Relaxed surfaces of FeSiCoAl (F-43m)

Miller indices refer to the conventional cell with roughly a = 5.6 Å. A slab's termination, or an adsorbate's site, needn't be the most stable one. Unless it was free, the lattice is the bulk crystal's, which may come from another functional.

A (110) slab (6 Al, 6 Co, 6 Fe and 6 Si atoms), relaxed in RPBE:
24
Lattice="3.9838 0 0 0 5.6389 0 0 0 24.0995" pbc="T T F"
Al 0 1.378 6.829
Fe 1.992 2.858 7.082
Si 0 4.241 7.079
Co 1.992 5.598 7.128
Si 1.992 1.405 9.003
Fe 0 0.023 9.09
Co 0 2.803 9.084
Al 1.992 4.234 9.075
Si 0 4.231 11.036
Co 1.992 0.009 11.063
Al 0 1.416 11.059
Fe 1.992 2.818 11.064
Co 0 2.828 13.037
Al 1.992 4.235 13.041
Fe 0 5.638 13.036
Si 1.992 1.412 13.064
Al 0 1.414 15.024
Fe 1.992 2.842 15.01
Co 1.992 5.622 15.015
Si 0 4.224 15.097
Fe 0 0.039 17.017
Si 1.992 1.422 17.021
Co 0 2.779 16.972
Al 1.992 4.197 17.27

A (110) slab with CO2H added as an adsorbate (12 Al, 1 C, 12 Co, 12 Fe, 1 H, 2 O and 12 Si atoms, net moment 1.2 μB), relaxed in RPBE with the first 24 atoms held:
52
Lattice="3.9838 5.6389 0 -3.9838 5.6389 0 0 0 24.0995" pbc="T T F"
Al 0 1.378 5.579
Al 0 7.017 5.579
Fe -1.992 2.858 5.832
Fe 1.992 2.858 5.832
Si 0 4.241 5.829
Si 0 9.88 5.829
Co -1.992 5.598 5.878
Co 1.992 5.598 5.878
Fe 0 0.023 7.84
Co 0 2.803 7.834
Al -1.992 4.234 7.825
Al 1.992 4.234 7.825
Fe 0 5.662 7.84
Si -1.992 7.044 7.753
Si 1.992 7.044 7.753
Co 0 8.441 7.834
Al 0 1.416 9.809
Fe -1.992 2.818 9.814
Fe 1.992 2.818 9.814
Si 0 4.231 9.786
Co -1.992 5.648 9.813
Co 1.992 5.648 9.813
Al 0 7.055 9.809
Si 0 9.87 9.786
Fe 0 0.002 11.788
Co -0.001 2.829 11.787
Al -1.995 4.234 11.796
Al 1.994 4.238 11.789
Fe 0 5.634 11.783
Si -1.996 7.046 11.816
Si 1.994 7.062 11.82
Co -0.001 8.471 11.781
Fe 1.991 2.84 13.749
Al 0.001 7.049 13.738
Al -0.001 1.416 13.778
Fe -1.996 2.858 13.784
Si 0.004 4.214 13.829
Co -2.002 5.612 13.784
Co 2.007 5.626 13.769
Si 0 9.864 13.861
Co 0 2.795 15.702
Fe -0.008 5.664 15.723
Si -2.005 7.042 15.735
Co -0.012 8.372 15.663
Fe 3.965 5.651 15.822
Si 1.997 7.049 15.76
Al 1.987 4.205 15.995
Al -1.963 4.174 16.263
C -3.54 5.344 17.671
O -2.587 4.541 18.02
H 3.163 6.54 18.373
O -0.149 0.29 18.73

A (110) slab with CO2H added as an adsorbate (12 Al, 1 C, 12 Co, 12 Fe, 1 H, 2 O and 12 Si atoms, net moment 0.8 μB), relaxed in RPBE with the first 24 atoms held:
52
Lattice="3.9838 5.6389 0 -3.9838 5.6389 0 0 0 24.0995" pbc="T T F"
Al 0 1.378 5.579
Al 0 7.017 5.579
Fe -1.992 2.858 5.832
Fe 1.992 2.858 5.832
Si 0 4.241 5.829
Si 0 9.88 5.829
Co -1.992 5.598 5.878
Co 1.992 5.598 5.878
Fe 0 0.023 7.84
Co 0 2.803 7.834
Al -1.992 4.234 7.825
Al 1.992 4.234 7.825
Fe 0 5.662 7.84
Si -1.992 7.044 7.753
Si 1.992 7.044 7.753
Co 0 8.441 7.834
Al 0 1.416 9.809
Fe -1.992 2.818 9.814
Fe 1.992 2.818 9.814
Si 0 4.231 9.786
Co -1.992 5.648 9.813
Co 1.992 5.648 9.813
Al 0 7.055 9.809
Si 0 9.87 9.786
Co -0.002 2.829 11.782
Al -1.99 4.238 11.785
Al 1.988 4.234 11.792
Fe -0.002 5.641 11.791
Si 1.987 7.044 11.813
Si -1.989 7.063 11.819
Co -0.001 8.465 11.79
Fe 0.001 11.273 11.788
Al 0.002 1.409 13.747
Fe -1.994 2.837 13.736
Fe 1.99 2.853 13.772
Co -1.973 5.62 13.772
Co 1.977 5.611 13.782
Al -0.001 7.04 13.797
Si -0.002 9.854 13.825
Si 0.003 4.227 13.866
Co -0.011 2.752 15.672
Fe 3.961 5.66 15.726
Si -2.01 7.068 15.743
Si 1.99 7.065 15.716
Co -0.015 8.443 15.693
Fe -0.006 5.651 15.845
Al -2.015 4.191 15.951
Al 2.008 4.156 16.334
O -0.045 5.653 17.888
O 1.75 4.299 18.223
C 0.771 5.027 18.622
H 0.634 5.116 19.715

A (110) slab with CO2H added as an adsorbate (12 Al, 1 C, 12 Co, 12 Fe, 1 H, 2 O and 12 Si atoms, net moment 0.4 μB), relaxed in RPBE with the first 24 atoms held:
52
Lattice="3.9838 5.6389 0 -3.9838 5.6389 0 0 0 24.0995" pbc="T T F"
Al 0 1.378 5.579
Al 0 7.017 5.579
Fe -1.992 2.858 5.832
Fe 1.992 2.858 5.832
Si 0 4.241 5.829
Si 0 9.88 5.829
Co -1.992 5.598 5.878
Co 1.992 5.598 5.878
Fe 0 0.023 7.84
Co 0 2.803 7.834
Al -1.992 4.234 7.825
Al 1.992 4.234 7.825
Fe 0 5.662 7.84
Si -1.992 7.044 7.753
Si 1.992 7.044 7.753
Co 0 8.441 7.834
Al 0 1.416 9.809
Fe -1.992 2.818 9.814
Fe 1.992 2.818 9.814
Si 0 4.231 9.786
Co -1.992 5.648 9.813
Co 1.992 5.648 9.813
Al 0 7.055 9.809
Si 0 9.87 9.786
Co 0 2.824 11.794
Al -1.989 4.232 11.793
Al 1.989 4.233 11.786
Fe 0.002 5.639 11.777
Fe 3.982 5.64 11.788
Si -1.997 7.042 11.814
Si 1.997 7.059 11.819
Co -0.001 8.471 11.789
Co 1.995 5.624 13.747
Al -0.004 1.427 13.808
Fe 1.969 2.843 13.766
Fe -1.973 2.857 13.796
Co -1.996 5.624 13.753
Al 0.001 7.059 13.75
Si 0.003 9.854 13.831
Si -0.007 4.217 13.855
Fe -3.947 5.649 15.737
Fe -0.022 5.654 15.707
Si -1.966 7.03 15.73
Si 1.971 7.02 15.73
Co 0.004 8.405 15.69
Co 0.009 2.798 15.861
Al 2.029 4.221 15.948
Al -2.04 4.163 16.369
O 0.108 2.758 17.924
O -1.752 4.025 18.248
C -0.742 3.34 18.651
H -0.616 3.255 19.745
